Relaxed point defects in CuIn2PS2 (I-4m2)

Each is one defect in a periodic cell, named by the atoms that it adds and removes. Nearby atoms may have rearranged, and its site needn't be the most stable one. Unless it was free, the lattice is the bulk crystal's, which may come from another functional.

One Cu vacancy (Cu9In20P10S20), relaxed in r2SCAN:
59
Lattice="6.0578 2.0193 8.3536 6.0578 -6.0578 -8.3536 16.1543 0 -16.7072" pbc="T T T"
In 18.129 -2.024 -19.328
S 20.199 -2.022 -17.881
Cu 16.145 -4.076 -16.75
Cu 20.164 -4.04 -16.717
Cu 24.189 -4.028 -16.678
S 26.191 -4.034 -15.566
S 14.129 -4.043 -15.542
S 18.157 -4.05 -15.538
S 22.17 -4.035 -15.53
In 14.132 -1.975 -14.093
In 18.182 -1.981 -14.085
In 22.214 -2.018 -14.022
P 16.152 -2.015 -12.563
P 12.13 -2.024 -12.538
P 20.178 -2.013 -12.529
P 24.249 -2.002 -12.53
In 12.112 -4.036 -11.018
In 16.158 -4.027 -11.041
In 20.194 -4.035 -11.026
In 12.113 0.006 -11.035
In 16.156 0 -11.042
In 20.23 -0.002 -10.985
S 10.106 -4.057 -9.518
S 14.141 -4.034 -9.531
S 18.17 -3.996 -9.533
S 22.206 -0.053 -9.502
S 10.098 -0.044 -9.53
S 14.134 -0.004 -9.535
S 18.158 0.018 -9.533
Cu 14.131 -2.018 -8.355
Cu 18.168 -1.988 -8.355
Cu 10.098 -2.049 -8.343
S 8.079 -2.019 -7.178
S 12.12 -2.027 -7.17
S 16.148 -2.018 -7.178
In 8.098 -4.08 -5.714
In 12.112 -4.041 -5.657
In 16.137 -4.039 -5.675
In 8.077 0.002 -5.694
In 12.119 0.003 -5.68
In 16.157 0.005 -5.683
P 6.059 -4.04 -4.206
P 10.089 -4.031 -4.15
P 6.056 0 -4.178
P 10.091 -0.007 -4.175
P 14.141 -0.012 -4.168
P 14.133 -4.034 -4.143
In 6.055 -2.033 -2.677
In 10.138 -2.013 -2.623
In 14.094 -2.014 -2.613
S 8.067 -2.014 -1.176
S 12.114 -1.962 -1.141
Cu 4.082 -0.015 0.043
Cu 8.1 0 -0.005
Cu 12.122 0.041 -0.035
S 2.081 0.002 1.153
S 6.101 0.003 1.187
S 10.108 0.014 1.174
In 10.093 -2.057 2.621
